Relaxed structures from a DFT study of an O vacancy near the interface of HfO2/SiO2 on Si(001)

They can include metastable forms and reference structures, such as a clean host or a free molecule. Learned potentials proposed many of the starting structures, and made any amorphous part.

A periodic cell (H4Hf33O129Si122, charge +1, net moment 1 μB), relaxed in r2SCAN:
288
Lattice="10.8885 0 0 0 10.8885 0 1.0762 -0.3654 37.9438" pbc="T T T"
O 2.858 2.73 0.104
O 8.322 8.109 0.163
Si 4.038 3.854 0.272
Si 9.463 9.267 0.254
Si 1.598 1.735 0.402
Si 2.006 7.048 0.369
Si 4.103 9.384 0.398
Si 7.204 6.972 0.484
Si 7.515 1.799 0.557
Si 9.184 3.579 0.587
Si 0.244 8.148 1.532
Si 2.829 0.051 1.595
Si 5.677 2.78 1.638
Si 8.486 0.02 1.702
Si 3.034 5.462 1.707
Si 5.635 8.197 1.725
Si 0.106 2.768 1.836
Si 8.312 5.386 1.781
Si 4.272 1.378 2.961
Si 9.786 6.795 2.986
Si 1.533 9.534 2.985
Si 7.035 9.574 3.033
Si 6.929 4.105 3.144
Si 1.563 4.159 3.057
Si 4.347 6.806 3.114
Si 9.788 1.298 3.179
Si 5.631 0.029 4.371
Si 2.93 2.74 4.363
Si 8.351 2.708 4.426
Si 0.217 5.492 4.429
Si 2.915 8.191 4.372
Si 8.405 8.168 4.356
Si 5.649 5.469 4.521
Si 0.259 10.84 4.48
Si 1.608 1.375 5.777
Si 6.982 1.366 5.77
Si 4.253 4.084 5.789
Si 9.735 4.094 5.764
Si 1.57 6.849 5.771
Si 7.059 6.839 5.793
Si 4.286 9.545 5.752
Si 9.736 9.501 5.783
Si 2.952 0.021 7.15
Si 8.362 0 7.103
Si 0.215 2.731 7.122
Si 5.637 2.733 7.128
Si 2.912 5.475 7.124
Si 5.663 8.194 7.128
Si 8.394 5.453 7.153
Si 0.206 8.163 7.153
Si 4.314 1.383 8.516
Si 9.717 1.364 8.468
Si 1.563 4.119 8.483
Si 6.999 4.086 8.489
Si 4.294 6.813 8.484
Si 9.745 6.812 8.529
Si 1.57 9.533 8.492
Si 7.028 9.551 8.495
Si 11.057 -0.016 9.825
Si 8.347 2.709 9.844
Si 2.953 2.787 9.831
Si 5.694 0.029 9.861
Si 5.649 5.45 9.855
Si 11.099 5.447 9.877
Si 2.95 8.184 9.851
Si 8.369 8.184 9.871
Si 1.56 1.385 11.074
Si 9.686 4.086 11.187
Si 1.583 6.825 11.213
Si 6.99 6.822 11.216
Si 4.351 9.543 11.193
Si 7.027 1.361 11.283
Si 4.316 4.108 11.267
Si 9.706 9.543 11.266
Si 2.966 0.091 12.405
Si 11.056 2.66 12.436
Si 2.963 5.518 12.6
Si 8.345 5.467 12.564
Si 5.68 8.189 12.625
Si 11.11 8.179 12.578
Si 8.33 -0.032 12.699
Si 5.676 2.731 12.653
Si 1.526 4.047 13.713
Si 1.667 9.611 13.752
Si 4.28 1.318 13.937
Si 9.781 1.332 13.941
Si 9.733 6.817 13.932
Si 7.02 4.125 14.015
Si 4.253 6.924 14.039
Si 7 9.486 14.156
Si 2.618 2.521 15.066
Si 10.939 5.19 15.08
Si 0.558 0.189 15.173
Si 8.729 2.988 15.196
Si 3.282 8.774 15.222
Si 5.094 10.403 15.245
Si 5.854 5.767 15.287
Si 8.235 7.843 15.455
O 1.568 1.394 15.629
O 9.846 4.096 15.706
O 7.053 6.764 15.785
H 0.836 5.814 16.17
O 3.036 3.346 16.41
O 8.164 2.239 16.541
H 5.366 -0.056 16.649
O 11.203 10.254 16.582
O 5.102 5.377 16.687
O 2.495 8.648 16.697
O 8.915 8.091 16.949
Si 1.29 9.359 17.537
Si 7.87 2.75 18.039
Si 2.593 3.385 17.958
O 6.504 3.614 17.993
O 10.034 5.916 18.033
O 1.078 3.987 18.138
Si 5.295 4.679 18.111
Si 9.791 7.513 18.186
O 11.229 8.25 18.241
O 2.691 1.898 18.567
O 9.248 3.468 18.57
O 3.825 4.212 18.645
Si 10.516 4.508 18.687
O 1.97 10.251 18.714
O 7.454 1.516 18.978
O 5.857 5.671 19.277
Si 2.074 0.763 19.512
O 9.001 7.764 19.624
O 0.574 1.29 19.887
O 6.655 10.087 19.986
Si 7.535 0.554 20.25
O 10.718 4.774 20.277
O 9.13 0.252 20.443
Si 6.317 5.233 20.759
O 2.935 0.603 20.876
Si 10.393 1.037 21.039
O 7.761 4.526 20.971
Si 9.188 7.996 21.212
Hf 5.971 8.814 21.294
O 5.257 4.179 21.421
O 6.362 6.67 21.518
O 10.341 8.955 21.633
O 7.088 1.214 21.653
O 3.2 5.763 21.684
Hf 9.553 4.432 21.756
O 4.119 8.236 21.843
O 10.017 2.43 21.882
O 7.838 8.569 22.043
O 9.3 6.566 22.058
O 2.828 3.164 22.214
Si 3.875 4.386 22.193
O 1.512 7.678 22.209
O 11.049 0.301 22.331
Si 2.997 7.204 22.378
O 5.374 10.287 22.58
Hf 3.169 1.01 22.78
Hf 0.675 9.254 23.15
Hf 7.575 6.696 23.325
O 2.586 9.952 23.296
Hf 6.592 0.847 23.532
O 4.915 1.955 23.592
O 1.616 1.778 23.759
O 3.886 4.616 23.846
O 6.549 5.037 23.838
Hf 10.451 1.564 23.941
O 8.972 4.818 23.875
O 8.421 1.989 23.999
O 3.364 7.239 24.045
O 5.881 7.634 24.039
Hf 4.441 9.21 24.145
Hf 1.929 3.77 24.213
O 11.418 7.863 24.698
O 10.627 10.627 24.727
Hf 10.38 6.06 24.787
O 8.706 7.438 24.82
O 6.24 10.152 24.896
Hf 7.53 3.597 25.02
Hf 5.063 5.927 24.998
O 3.741 0.322 25.069
O 11.031 3.122 25.236
O 1.4 5.51 25.237
O 6.609 1.678 25.548
Hf 4.584 2.176 25.735
O 2.749 3.022 25.887
O 5.608 4.007 25.911
Hf 2.162 7.333 25.983
O 3.719 8.764 26.046
O 6.687 6.282 26.347
O 3.73 5.996 26.474
O 8.615 9.77 26.535
O 9.82 5.977 26.623
Hf 6.827 -0.247 26.77
O 1.474 0.785 26.832
Hf 8.279 7.604 26.838
Hf 10.532 10.437 26.785
O 8.017 3.769 26.901
O 1.287 9.129 26.866
Hf 3.025 10.467 26.925
O 9.939 1.473 27.022
Hf 0.931 2.707 27.182
O 4.722 0.867 27.349
O 6.512 8.809 27.564
Hf 6.515 4.91 27.904
O 1.924 6.885 28.024
O 9.963 7.929 28.038
O 7.282 1.135 28.191
O 10.398 3.917 28.207
O 2.252 3.78 28.296
Hf 8.883 2.494 28.395
O 4.917 3.652 28.433
Hf 3.374 5.47 28.485
O 8.027 6.177 28.548
Hf 9.96 5.848 28.799
O 5.216 6.384 28.831
O 2.778 9.713 28.872
O 10.625 10.334 28.859
Hf 0.835 8.511 28.976
Hf 5.608 1.873 29.219
O 0.926 1.867 29.323
O 7.313 3.478 29.402
Hf 5.756 8.326 29.403
O 5.419 10.487 29.66
O 3.728 1.507 29.875
O 11.1 6.929 30.109
Hf 2.355 2.971 30.2
O 9.292 1.888 30.274
O 2.892 5.107 30.359
O 7.373 8.188 30.368
Hf 3.613 10.367 30.532
Hf 10.905 0.484 30.589
O 9.547 4.683 30.729
O 4.402 8.474 30.888
O 0.912 9.362 30.876
O 5.854 2.505 31.23
Hf 7.933 3.249 31.414
O 1.941 0.863 31.586
O 1.053 3.685 31.646
Si 7.714 8.392 31.939
O 3.508 3.384 32.048
Si 10.581 4.509 31.957
O 7.064 4.931 32.063
O 9.179 7.829 32.176
Hf 11.172 7.872 32.157
O 9.881 0.09 32.265
O 2.4 7.213 32.252
O 7.47 9.943 32.299
Si 4.83 2.597 32.507
Hf 2.523 5.188 32.468
O 7.805 1.695 32.609
O 11.243 5.816 32.618
O 3.193 9.837 32.684
O 4.253 1.107 32.845
O 6.5 7.586 32.755
Si 8.407 0.238 32.92
O 4.717 5.945 32.934
Si 2.735 0.477 32.986
O 9.741 3.598 33.043
Hf 4.053 7.955 32.978
Si 6.369 5.933 33.093
O 5.439 3.31 33.835
O 11.183 8.73 33.927
O 1.911 0.781 34.299
O 2.436 5.2 34.416
O 8.257 0.062 34.537
O 7.177 5.826 34.5
Si 9.97 3.438 34.719
O 3.403 7.614 34.813
O 11.499 2.885 35.037
O 8.77 2.509 35.225
O 9.243 7.467 35.218
O 3.479 2.536 35.294
O 9.63 4.916 35.258
Si 1.946 1.959 35.433
Si 5.106 2.793 35.372
Si 2.426 6.449 35.448
Si 10.737 8.141 35.363
O 6.188 1.56 35.5
Si 8.476 6.059 35.47
Si 7.802 1.238 35.554
O 11.805 6.975 35.703
O 5.436 3.804 36.602
O 10.802 9.224 36.594
O 1.855 1.272 36.891
O 2.851 5.885 36.904
O 8.155 0.785 37.048
O 7.858 5.991 36.964
H 5.825 9.588 37.127
H 10.736 3.628 37.193
O 4.098 7.881 37.858

A periodic cell (H4Hf33O129Si122, charge +2), relaxed in r2SCAN:
288
Lattice="10.8885 0 0 0 10.8885 0 1.0762 -0.3654 37.9438" pbc="T T T"
O 2.854 2.723 0.083
O 8.319 8.097 0.146
Si 4.036 3.842 0.275
Si 9.461 9.253 0.26
Si 1.602 1.722 0.409
Si 2.002 7.036 0.387
Si 4.094 9.37 0.39
Si 7.208 6.958 0.492
Si 7.516 1.787 0.559
Si 9.182 3.57 0.583
Si 0.241 8.142 1.541
Si 2.832 0.041 1.596
Si 5.676 2.771 1.637
Si 8.487 0.011 1.705
Si 3.038 5.453 1.715
Si 5.632 8.191 1.718
Si 0.107 2.764 1.831
Si 8.318 5.378 1.786
Si 4.269 1.376 2.962
Si 9.783 6.793 2.994
Si 1.53 9.534 2.989
Si 7.029 9.571 3.031
Si 6.927 4.101 3.143
Si 1.559 4.157 3.059
Si 4.347 6.806 3.116
Si 9.787 1.298 3.178
Si 5.629 0.031 4.371
Si 2.928 2.741 4.363
Si 8.35 2.71 4.427
Si 0.217 5.494 4.433
Si 2.915 8.194 4.373
Si 8.4 8.171 4.358
Si 0.258 -0.044 4.482
Si 5.65 5.472 4.52
Si 1.604 1.383 5.779
Si 6.978 1.373 5.77
Si 4.248 4.093 5.786
Si 9.73 4.101 5.765
Si 7.055 6.846 5.795
Si 1.567 6.857 5.773
Si 9.73 9.51 5.782
Si 4.282 9.553 5.753
Si 8.36 0.011 7.103
Si 0.212 2.743 7.123
Si 5.632 2.746 7.125
Si 2.911 5.486 7.124
Si 5.66 8.205 7.128
Si 2.95 0.032 7.15
Si 8.392 5.465 7.154
Si 0.203 8.176 7.152
Si 4.307 1.402 8.514
Si 9.711 1.38 8.468
Si 1.558 4.135 8.482
Si 6.993 4.102 8.486
Si 4.289 6.83 8.484
Si 9.739 6.83 8.528
Si 1.563 9.551 8.49
Si 7.022 9.567 8.495
Si 11.053 0.005 9.826
Si 8.341 2.729 9.841
Si 2.946 2.806 9.835
Si 2.945 8.207 9.847
Si 5.69 0.054 9.856
Si 5.645 5.469 9.852
Si 11.095 5.467 9.873
Si 8.366 8.206 9.871
Si 1.547 1.411 11.082
Si 9.678 4.11 11.182
Si 6.984 6.846 11.211
Si 1.574 6.852 11.208
Si 4.341 9.577 11.185
Si 7.021 1.385 11.282
Si 4.311 4.131 11.265
Si 9.699 9.571 11.268
Si 2.96 0.123 12.409
Si 11.039 2.689 12.443
Si 2.955 5.546 12.589
Si 8.342 5.494 12.559
Si 5.673 8.227 12.606
Si 11.105 8.209 12.576
Si 8.324 0.001 12.703
Si 5.673 2.757 12.653
Si 1.512 4.084 13.705
Si 1.655 9.645 13.755
Si 4.273 1.355 13.942
Si 9.726 6.849 13.928
Si 9.761 1.371 13.963
Si 7.018 4.157 14.012
Si 4.241 6.97 14.009
Si 6.986 9.518 14.147
Si 2.602 2.563 15.058
Si 10.937 5.232 15.083
Si 0.551 0.23 15.171
Si 8.723 3.042 15.224
Si 5.845 5.817 15.242
Si 3.274 8.809 15.218
Si 5.085 10.435 15.245
Si 8.219 7.875 15.44
O 1.563 1.432 15.633
O 9.848 4.146 15.732
O 7.041 6.795 15.793
H 0.833 5.855 16.177
O 2.989 3.412 16.403
O 8.167 2.346 16.609
O 5.038 5.427 16.619
O 11.203 10.302 16.591
H 5.362 -0.034 16.652
O 2.493 8.682 16.705
O 8.909 8.134 16.938
Si 1.294 9.407 17.533
Si 2.59 3.446 17.954
O 6.556 3.84 18.021
Si 7.869 2.901 18.084
Si 5.261 4.807 18.064
O 10.038 5.987 18.081
O 1.093 4.068 18.218
Si 9.786 7.587 18.178
O 11.221 8.32 18.264
O 2.689 1.957 18.559
O 3.834 4.261 18.631
O 9.269 3.549 18.674
Si 10.539 4.599 18.747
O 1.98 10.297 18.718
O 7.383 1.711 19.05
O 5.712 5.885 19.215
Si 2.073 0.818 19.491
O 8.977 7.859 19.614
O 0.571 1.34 19.872
O 6.571 10.242 19.935
Si 7.491 0.671 20.249
O 9.09 0.348 20.409
O 10.703 4.883 20.357
Si 6.198 5.402 20.668
O 7.625 4.648 20.772
O 2.948 0.676 20.858
Si 10.366 1.12 21.004
Si 9.093 8.073 21.198
Hf 5.831 8.955 21.193
O 5.19 4.321 21.361
O 6.255 6.8 21.493
Hf 9.335 4.479 21.634
O 7.062 1.263 21.691
O 3.05 5.821 21.698
O 4.016 8.29 21.665
O 10.193 9.024 21.756
O 10.004 2.516 21.851
O 9.15 6.623 22.049
O 7.713 8.7 21.969
Si 3.831 4.494 22.167
O 1.434 7.802 22.151
O 11.022 0.375 22.299
O 2.849 3.222 22.26
Si 2.916 7.308 22.316
O 5.27 10.358 22.585
Hf 3.254 1.06 22.743
Hf 11.535 9.352 23.143
Hf 7.436 6.973 23.291
O 2.589 10.042 23.322
Hf 6.578 0.865 23.564
O 1.673 1.78 23.738
O 4.943 1.986 23.68
O 9.369 4.604 23.765
O 3.968 4.717 23.806
O 6.811 5.166 23.831
Hf 10.49 1.634 23.906
O 8.439 1.972 23.994
O 3.28 7.375 23.981
O 5.768 7.689 24.1
Hf 4.38 9.308 24.214
Hf 2.103 3.704 24.321
O 10.644 -0.18 24.72
O 11.367 7.931 24.681
Hf 10.299 6.136 24.767
O 8.636 7.424 24.836
O 1.354 5.533 24.933
O 6.297 10.131 24.874
Hf 7.631 3.591 24.976
Hf 5.104 5.919 25.031
O 3.825 0.301 25.206
O 11.177 3.091 25.267
O 6.686 1.655 25.613
O 5.708 4.031 25.78
O 2.89 3.008 25.933
Hf 2.123 7.34 25.879
Hf 4.741 2.159 26.035
O 3.697 8.699 26.083
O 3.655 5.936 26.402
O 6.664 6.268 26.398
O 8.678 9.685 26.547
O 9.843 5.982 26.607
Hf 10.56 10.451 26.767
Hf 6.874 10.573 26.771
O 1.545 0.763 26.879
O 8.083 3.737 26.866
Hf 8.271 7.56 26.905
O 1.269 9.104 26.869
O 10 1.484 27.034
Hf 3.056 10.398 26.992
Hf 0.977 2.666 27.229
O 4.891 0.564 27.438
O 6.544 8.75 27.611
Hf 6.526 4.78 27.852
O 1.829 6.853 27.948
O 5.14 3.125 28.005
O 9.909 7.856 28.148
O 7.426 0.997 28.23
O 10.455 3.904 28.217
O 2.38 3.725 28.294
Hf 8.921 2.463 28.419
Hf 3.241 5.537 28.47
O 8.015 6.068 28.54
O 5.17 6.207 28.791
Hf 9.963 5.802 28.855
O 2.79 9.612 28.914
O 10.635 10.317 28.851
Hf 11.686 8.488 28.992
Hf 5.722 1.622 29.281
O 0.966 1.845 29.331
O 7.322 3.414 29.399
Hf 5.751 8.191 29.423
O 3.769 1.418 29.847
O 5.484 10.378 29.782
O 11.165 6.861 30.122
Hf 2.413 2.911 30.221
O 9.34 1.879 30.286
O 2.931 5.051 30.349
O 7.35 8.047 30.396
Hf 10.927 0.45 30.609
Hf 3.633 10.287 30.568
O 9.56 4.658 30.73
O 4.385 8.358 30.873
O 0.881 9.321 30.888
O 5.855 2.477 31.221
Hf 7.942 3.22 31.431
O 1.976 0.81 31.583
O 1.071 3.64 31.626
Si 10.599 4.456 31.957
Si 7.724 8.314 31.957
O 3.517 3.325 32.06
O 7.07 4.898 32.063
O 9.193 7.748 32.166
Hf 11.187 7.817 32.187
O 9.894 0.068 32.268
O 2.41 7.161 32.276
O 7.508 9.876 32.269
Si 4.851 2.549 32.519
Hf 2.536 5.138 32.493
O 7.793 1.631 32.568
O 11.26 5.757 32.63
O 3.218 9.783 32.68
O 4.282 1.05 32.837
O 6.504 7.539 32.794
Si 8.412 0.187 32.916
O 4.723 5.889 32.945
Si 2.762 0.429 32.997
O 9.741 3.545 33.024
Hf 4.068 7.893 33.015
Si 6.375 5.878 33.119
O 5.457 3.27 33.836
O 11.174 8.701 33.929
O 1.928 0.731 34.297
O 2.446 5.158 34.428
O 8.237 0.019 34.526
O 7.184 5.762 34.514
Si 9.974 3.39 34.716
O 3.408 7.564 34.826
O 11.505 2.836 35.011
O 8.765 2.461 35.191
O 9.637 4.872 35.239
O 9.243 7.424 35.206
O 3.484 2.5 35.269
Si 1.954 1.919 35.434
Si 5.111 2.76 35.383
Si 10.73 8.11 35.373
O 6.185 1.521 35.499
Si 8.486 6.014 35.483
Si 2.421 6.406 35.471
Si 7.798 1.196 35.557
O 11.799 6.936 35.682
O 5.439 3.784 36.595
O 10.806 9.197 36.59
O 1.861 1.243 36.889
O 2.837 5.855 36.926
O 8.168 0.76 37.045
O 7.875 5.952 36.973
H 5.807 9.572 37.112
H 10.722 3.611 37.18
O 4.087 7.866 37.847

A periodic cell (H4Hf33O129Si122), relaxed in r2SCAN:
288
Lattice="10.8885 0 0 0 10.8885 0 1.0762 -0.3654 37.9438" pbc="T T T"
O 2.865 2.727 0.13
O 8.328 8.111 0.183
Si 9.47 9.268 0.247
Si 4.043 3.853 0.273
Si 1.6 1.734 0.405
Si 2.013 7.047 0.359
Si 4.113 9.386 0.405
Si 7.209 6.971 0.483
Si 7.52 1.798 0.55
Si 9.192 3.578 0.591
Si 0.253 8.147 1.528
Si 2.835 0.05 1.6
Si 5.685 2.779 1.64
Si 8.494 0.02 1.699
Si 3.038 5.462 1.706
Si 5.643 8.195 1.732
Si 0.111 2.765 1.843
Si 8.318 5.384 1.784
Si 4.282 1.376 2.964
Si 9.796 6.793 2.985
Si 1.54 9.528 2.988
Si 7.046 9.572 3.036
Si 6.938 4.101 3.148
Si 1.573 4.157 3.06
Si 4.353 6.802 3.117
Si 9.794 1.293 3.182
Si 5.641 0.025 4.375
Si 2.94 2.737 4.367
Si 8.36 2.703 4.432
Si 0.226 5.489 4.431
Si 2.924 8.187 4.377
Si 8.416 8.165 4.359
Si 5.656 5.465 4.524
Si 0.267 10.835 4.483
Si 1.619 1.369 5.781
Si 6.993 1.36 5.776
Si 4.263 4.078 5.795
Si 9.746 4.088 5.768
Si 1.58 6.843 5.777
Si 7.07 6.834 5.797
Si 4.298 9.539 5.756
Si 9.747 9.495 5.789
Si 8.374 -0.007 7.111
Si 0.227 2.725 7.128
Si 5.649 2.727 7.134
Si 2.923 5.468 7.131
Si 5.675 8.187 7.133
Si 2.964 0.015 7.154
Si 8.405 5.446 7.158
Si 0.218 8.156 7.159
Si 4.328 1.375 8.521
Si 9.73 1.357 8.475
Si 1.575 4.111 8.491
Si 7.012 4.079 8.496
Si 4.308 6.805 8.492
Si 9.757 6.803 8.535
Si 1.584 9.525 8.498
Si 7.041 9.541 8.504
Si 11.07 -0.025 9.831
Si 2.97 2.78 9.838
Si 5.707 0.021 9.87
Si 8.36 2.703 9.853
Si 5.663 5.442 9.864
Si 11.111 5.438 9.886
Si 2.965 8.177 9.858
Si 8.382 8.171 9.881
Si 1.578 1.375 11.077
Si 9.697 4.079 11.201
Si 1.599 6.816 11.221
Si 7.006 6.808 11.232
Si 4.369 9.532 11.203
Si 7.041 1.353 11.292
Si 4.334 4.099 11.278
Si 9.72 9.531 11.272
Si 2.982 0.082 12.411
Si 11.076 2.65 12.437
Si 2.98 5.509 12.609
Si 8.355 5.451 12.591
Si 5.697 8.178 12.639
Si 11.125 8.168 12.587
Si 8.344 -0.045 12.704
Si 5.694 2.723 12.669
Si 1.543 4.035 13.716
Si 1.686 9.601 13.757
Si 4.294 1.307 13.946
Si 9.804 1.316 13.935
Si 9.752 6.808 13.947
Si 7.031 4.107 14.051
Si 4.27 6.912 14.053
Si 7.02 9.475 14.17
Si 2.634 2.515 15.078
Si 10.96 5.176 15.089
Si 0.576 0.176 15.177
Si 8.756 2.955 15.209
Si 3.295 8.763 15.232
Si 5.863 5.76 15.322
Si 5.109 10.393 15.254
Si 8.26 7.836 15.478
O 1.582 1.385 15.626
O 9.868 4.076 15.696
O 7.074 6.758 15.778
H 0.865 5.798 16.172
O 3.051 3.347 16.412
O 8.237 2.17 16.548
O 11.215 10.237 16.577
H 5.381 -0.063 16.655
O 5.114 5.417 16.73
O 2.504 8.637 16.697
O 8.929 8.079 16.97
Si 1.3 9.35 17.548
O 6.511 3.564 17.849
Si 7.885 2.722 18.028
Si 2.609 3.38 17.968
O 10.058 5.9 18.012
O 1.09 3.976 18.129
Si 5.338 4.642 18.121
Si 9.808 7.489 18.212
O 11.242 8.237 18.242
O 2.701 1.885 18.553
O 9.241 3.474 18.557
O 3.858 4.192 18.645
Si 10.525 4.496 18.698
O 1.985 10.25 18.706
O 7.425 1.531 18.995
O 5.981 5.552 19.297
Si 2.08 0.762 19.517
O 9.03 7.714 19.647
O 0.573 1.283 19.862
O 6.661 10.074 19.981
Si 7.535 0.542 20.254
O 10.745 4.769 20.27
O 9.134 0.247 20.394
Si 6.366 5.199 20.83
O 2.936 0.608 20.874
Si 10.387 1.032 21.017
O 7.811 4.582 21.183
Si 9.22 7.985 21.238
Hf 5.986 8.815 21.322
O 5.25 4.165 21.434
O 6.329 6.679 21.509
O 10.355 8.994 21.587
O 7.104 1.194 21.659
O 3.221 5.784 21.659
O 9.986 2.419 21.839
O 4.12 8.26 21.848
Hf 9.725 4.445 21.866
O 7.857 8.544 22.039
O 9.384 6.592 22.124
O 2.803 3.181 22.172
Si 3.858 4.393 22.192
O 1.522 7.717 22.159
O 11.049 0.318 22.314
Si 2.993 7.218 22.359
O 5.381 10.297 22.579
Hf 3.138 1.049 22.788
Hf 0.677 9.275 23.125
Hf 7.57 6.635 23.304
O 2.578 9.976 23.285
Hf 6.564 0.871 23.54
O 4.885 1.981 23.575
O 1.585 1.818 23.742
O 3.817 4.631 23.844
O 6.447 5.024 23.823
Hf 10.42 1.601 23.923
O 8.844 4.881 23.935
O 8.392 2.026 23.996
O 3.335 7.247 24.032
O 5.865 7.635 24.019
Hf 4.43 9.214 24.128
Hf 1.822 3.83 24.151
O 10.613 -0.23 24.715
Hf 10.393 6.067 24.694
O 11.42 7.882 24.657
O 8.675 7.467 24.777
O 6.213 10.167 24.891
Hf 7.483 3.63 25.013
Hf 5.021 5.949 24.979
O 3.711 0.352 25.057
O 10.991 3.084 25.275
O 1.37 5.521 25.312
O 6.564 1.696 25.541
Hf 4.519 2.223 25.722
O 2.691 3.037 25.892
O 5.564 4.032 25.934
Hf 2.128 7.342 25.979
O 3.698 8.782 26.026
O 6.668 6.294 26.327
O 3.715 6.033 26.486
O 8.592 9.785 26.512
O 9.79 6.008 26.578
Hf 6.813 -0.225 26.755
O 1.448 0.785 26.843
Hf 8.278 7.601 26.773
Hf 10.511 10.442 26.765
O 7.977 3.778 26.905
O 1.268 9.139 26.856
Hf 3.012 10.487 26.903
O 9.912 1.465 27.047
Hf 0.924 2.717 27.157
O 4.674 0.914 27.351
O 6.481 8.838 27.552
Hf 6.488 4.933 27.892
O 1.892 6.898 28.033
O 9.954 7.955 28.005
O 7.25 1.152 28.188
O 10.376 3.93 28.196
O 2.221 3.81 28.31
Hf 8.86 2.518 28.376
O 4.883 3.686 28.458
Hf 3.351 5.493 28.478
O 8.015 6.183 28.532
Hf 9.95 5.872 28.732
O 5.198 6.412 28.832
O 2.764 9.719 28.857
O 10.608 10.345 28.859
Hf 11.703 8.528 28.96
Hf 5.58 1.895 29.203
O 0.916 1.88 29.343
O 7.28 3.487 29.403
Hf 5.746 8.349 29.383
O 5.389 10.5 29.655
O 3.71 1.519 29.894
O 11.053 6.955 30.102
Hf 2.345 2.99 30.192
O 9.266 1.895 30.266
O 2.883 5.138 30.368
O 7.36 8.212 30.362
Hf 3.582 10.374 30.516
Hf 10.885 0.502 30.572
O 9.525 4.677 30.734
O 4.391 8.487 30.888
O 0.916 9.376 30.871
O 5.84 2.509 31.236
Hf 7.916 3.259 31.39
O 1.927 0.869 31.601
O 1.046 3.703 31.647
Si 7.697 8.417 31.93
Si 10.566 4.518 31.951
O 3.497 3.402 32.055
O 7.059 4.94 32.072
Hf 11.153 7.884 32.127
O 9.161 7.86 32.189
O 9.869 0.098 32.264
O 2.383 7.229 32.253
O 7.447 9.966 32.3
Si 4.818 2.612 32.507
Hf 2.503 5.202 32.451
O 7.802 1.72 32.622
O 11.224 5.831 32.61
O 3.195 9.851 32.695
O 6.491 7.603 32.755
Si 8.397 0.257 32.911
O 4.239 1.133 32.881
O 4.712 5.959 32.939
Si 2.727 0.488 32.989
Hf 4.044 7.968 32.955
O 9.752 3.606 33.059
Si 6.363 5.95 33.089
O 5.428 3.324 33.842
O 11.183 8.727 33.922
O 1.909 0.787 34.312
O 2.425 5.21 34.413
O 8.253 0.073 34.535
O 7.172 5.845 34.503
Si 9.972 3.449 34.719
O 3.401 7.628 34.812
O 11.497 2.893 35.065
O 8.777 2.519 35.247
O 9.244 7.474 35.234
O 3.476 2.546 35.324
O 9.626 4.922 35.275
Si 1.944 1.965 35.438
Si 5.103 2.802 35.369
Si 2.429 6.462 35.434
Si 10.743 8.144 35.353
Si 7.803 1.248 35.549
O 6.189 1.574 35.513
Si 8.473 6.067 35.466
O 11.81 6.986 35.723
O 5.435 3.808 36.612
O 10.799 9.228 36.594
O 1.856 1.275 36.903
O 2.861 5.893 36.897
O 8.153 0.787 37.048
O 7.856 5.999 36.968
H 5.84 9.593 37.14
H 10.756 3.639 37.207
O 4.11 7.883 37.87
